Relaxed structures: Fm-3m Pt(111) on P63/mmc PdTe(0001)

9 cells of Pt(111) on 4 of PdTe(0001), with [01-1] along [11-20]; the film is strained by −0.1% and −0.1% in the plane and +0.3% along its normal. The learned potential PET-MAD placed the film on the substrate, for up to three pairs of terminations. DFT then relaxed up to 6 Å on each side of the interface, with the rest of the substrate held and the rest of the film rigid, and the same atoms of each slab alone.

The interface (Pd20Pt54Te20), relaxed in r2SCAN+rVV10:
94
Lattice="8.3402 0 0 -4.1701 7.2228 0 0 0 40.32" pbc="T T F"
Pd 2.074 3.591 7.028
Pd 6.244 3.591 7.028
Pd -0.011 7.202 7.028
Pd 4.159 7.202 7.028
Te 2.075 1.186 8.033
Te 6.245 1.186 8.033
Te -0.01 4.798 8.033
Te 4.16 4.798 8.033
Pd 2.085 3.608 9.734
Pd 6.255 3.608 9.734
Pd 0 7.219 9.734
Pd 4.17 7.219 9.734
Te 0.002 2.407 11.101
Te 4.172 2.407 11.101
Te -2.083 6.019 11.101
Te 2.087 6.019 11.101
Pd 0 0 12.528
Pd 4.17 0 12.528
Pd -2.085 3.611 12.528
Pd 2.085 3.611 12.528
Te 2.085 1.204 13.955
Te 6.255 1.204 13.955
Te 0 4.815 13.955
Te 4.17 4.815 13.955
Pd -2.071 3.613 15.368
Pd 2.109 3.6 15.373
Pd -4.165 7.221 15.366
Pd 0.007 7.212 15.368
Te 0.083 2.428 16.801
Te 4.157 2.419 16.812
Te 2.113 5.942 16.803
Te -2.053 6.005 16.827
Pd -2.028 3.642 18.229
Pd -4.108 7.194 18.209
Pd 0.006 7.166 18.229
Pd 2.156 3.579 18.405
Te 6.287 1.19 19.335
Te 2.111 1.14 19.682
Te 0.063 4.784 19.675
Te 4.248 4.835 19.684
Pt 0.665 1.234 21.897
Pt 3.47 1.233 21.923
Pt 6.236 1.218 21.861
Pt -0.721 3.619 21.899
Pt 2.061 3.629 21.948
Pt 4.84 3.606 21.923
Pt -2.119 6.041 21.874
Pt 0.678 6.043 21.9
Pt 3.435 6.035 21.899
Pt -0.703 2.015 24.182
Pt 4.853 2.016 24.199
Pt -2.093 4.429 24.213
Pt 0.684 4.423 24.247
Pt -3.483 6.829 24.212
Pt -0.71 6.825 24.212
Pt 2.075 6.829 24.182
Pt 2.074 2.018 24.253
Pt 3.461 4.421 24.253
Pt 2.06 0.416 26.482
Pt 4.848 0.418 26.466
Pt 7.62 0.418 26.464
Pt 0.661 2.823 26.493
Pt 3.456 2.822 26.497
Pt 6.234 2.818 26.466
Pt -0.725 5.236 26.483
Pt 2.058 5.242 26.493
Pt 4.842 5.234 26.482
Pt 0.625 1.246 28.727
Pt 3.405 1.246 28.727
Pt 6.185 1.246 28.727
Pt -0.765 3.654 28.727
Pt 2.015 3.654 28.727
Pt 4.795 3.654 28.727
Pt -2.155 6.061 28.727
Pt 0.625 6.061 28.727
Pt 3.405 6.061 28.727
Pt -0.764 2.05 30.982
Pt 2.016 2.05 30.982
Pt 4.796 2.05 30.982
Pt -2.155 4.457 30.982
Pt 0.626 4.457 30.982
Pt 3.406 4.457 30.982
Pt -3.545 6.865 30.982
Pt -0.765 6.865 30.982
Pt 2.016 6.865 30.982
Pt 2.013 0.447 33.276
Pt 4.793 0.447 33.276
Pt 7.573 0.447 33.276
Pt 0.622 2.855 33.276
Pt 3.403 2.855 33.276
Pt 6.183 2.855 33.276
Pt -0.768 5.262 33.276
Pt 2.013 5.262 33.276
Pt 4.793 5.262 33.276

The strained slab of Fm-3m Pt(111) alone (Pt54), relaxed in r2SCAN+rVV10:
54
Lattice="8.3402 0 0 -4.1701 7.2228 0 0 0 25.6" pbc="T T F"
Pt 1.82 0.082 7.142
Pt 4.6 0.082 7.142
Pt 7.38 0.082 7.142
Pt 0.43 2.49 7.142
Pt 3.21 2.49 7.142
Pt 5.99 2.49 7.142
Pt -0.96 4.897 7.142
Pt 1.82 4.897 7.142
Pt 4.6 4.897 7.142
Pt 0.38 0.909 9.434
Pt 3.16 0.909 9.434
Pt 5.94 0.909 9.434
Pt -1.01 3.317 9.434
Pt 1.77 3.317 9.434
Pt 4.55 3.317 9.434
Pt -2.4 5.725 9.434
Pt 0.38 5.725 9.434
Pt 3.16 5.725 9.434
Pt 1.723 1.736 11.679
Pt 4.503 1.736 11.679
Pt 7.283 1.736 11.679
Pt 0.333 4.144 11.679
Pt 3.113 4.144 11.679
Pt 5.893 4.144 11.679
Pt -1.057 6.551 11.679
Pt 1.723 6.551 11.679
Pt 4.503 6.551 11.679
Pt 1.656 0.168 13.927
Pt 4.436 0.168 13.927
Pt 7.216 0.168 13.927
Pt 0.266 2.576 13.927
Pt 3.046 2.576 13.927
Pt 5.826 2.576 13.927
Pt -1.124 4.984 13.927
Pt 1.656 4.984 13.927
Pt 4.436 4.984 13.927
Pt 0.266 0.972 16.182
Pt 3.046 0.972 16.182
Pt 5.826 0.972 16.182
Pt -1.124 3.38 16.182
Pt 1.656 3.38 16.182
Pt 4.436 3.38 16.182
Pt -2.514 5.787 16.182
Pt 0.266 5.787 16.182
Pt 3.046 5.787 16.182
Pt 1.653 1.777 18.476
Pt 4.433 1.777 18.476
Pt 7.213 1.777 18.476
Pt 0.263 4.185 18.476
Pt 3.043 4.185 18.476
Pt 5.823 4.185 18.476
Pt -1.127 6.592 18.476
Pt 1.653 6.592 18.476
Pt 4.433 6.592 18.476

The interface (Pd20Pt54Te20), relaxed in r2SCAN+rVV10:
94
Lattice="8.3402 0 0 -4.1701 7.2228 0 0 0 40.32" pbc="T T F"
Te 2.082 1.195 7.135
Te 6.252 1.195 7.135
Te -0.003 4.807 7.135
Te 4.167 4.807 7.135
Pd 2.085 3.601 8.401
Pd 6.255 3.601 8.401
Pd 0 7.212 8.401
Pd 4.17 7.212 8.401
Te 0.001 2.401 9.819
Te 4.171 2.401 9.819
Te -2.084 6.013 9.819
Te 2.086 6.013 9.819
Pd 2.079 3.606 11.277
Pd 6.249 3.606 11.277
Pd -0.006 7.217 11.277
Pd 4.164 7.217 11.277
Te 2.085 1.204 12.702
Te 6.255 1.204 12.702
Te 0 4.815 12.702
Te 4.17 4.815 12.702
Pd 0 0 14.129
Pd 4.17 0 14.129
Pd -2.085 3.611 14.129
Pd 2.085 3.611 14.129
Te -0.007 2.396 15.453
Te -2.12 6.006 15.508
Te 4.24 2.472 15.652
Te 2.109 6.166 15.666
Pd 2.159 3.747 16.879
Pd 0.051 0.054 16.966
Pd -1.985 3.5 16.953
Pd 4.241 0.127 17.064
Te 2.057 1.366 18.203
Te -0.016 4.861 18.189
Te 3.821 5.294 19.12
Te 5.888 1.634 19.192
Pd 1.808 3.583 19.637
Pd -2.189 4.225 19.566
Pd -0.04 0.716 19.659
Pd -1.039 6.745 19.695
Pt 5.813 2.546 21.744
Pt 4.404 5.008 21.698
Pt 1.643 0.218 21.827
Pt 0.28 2.591 21.763
Pt 3.046 2.582 21.812
Pt 4.463 0.199 21.885
Pt 7.19 0.17 21.942
Pt -1.082 5.037 21.86
Pt 1.636 5.008 21.857
Pt 0.264 0.99 24.136
Pt 3.028 0.987 24.139
Pt -1.13 3.387 24.069
Pt 1.645 3.38 24.131
Pt 4.44 3.394 24.073
Pt -2.535 5.794 24.101
Pt 3.048 5.774 24.14
Pt 5.809 0.993 24.153
Pt 0.259 5.796 24.157
Pt 1.623 1.792 26.388
Pt 4.406 1.798 26.385
Pt 7.185 1.801 26.376
Pt 0.233 4.196 26.385
Pt 3.026 4.196 26.382
Pt 5.8 4.196 26.355
Pt -1.155 6.606 26.386
Pt 1.634 6.606 26.396
Pt 4.415 6.602 26.386
Pt 1.585 0.213 28.631
Pt 4.365 0.213 28.631
Pt 7.145 0.213 28.631
Pt 0.195 2.621 28.631
Pt 2.975 2.621 28.631
Pt 5.755 2.621 28.631
Pt -1.195 5.029 28.631
Pt 1.585 5.029 28.631
Pt 4.365 5.029 28.631
Pt 0.195 1.017 30.885
Pt 2.975 1.017 30.885
Pt 5.755 1.017 30.885
Pt -1.195 3.424 30.885
Pt 1.585 3.424 30.885
Pt 4.365 3.424 30.885
Pt -2.585 5.832 30.885
Pt 0.195 5.832 30.885
Pt 2.975 5.832 30.885
Pt 1.582 1.822 33.179
Pt 4.362 1.822 33.179
Pt 7.142 1.822 33.179
Pt 0.192 4.23 33.179
Pt 2.972 4.23 33.179
Pt 5.752 4.23 33.179
Pt -1.198 6.637 33.179
Pt 1.582 6.637 33.179
Pt 4.362 6.637 33.179
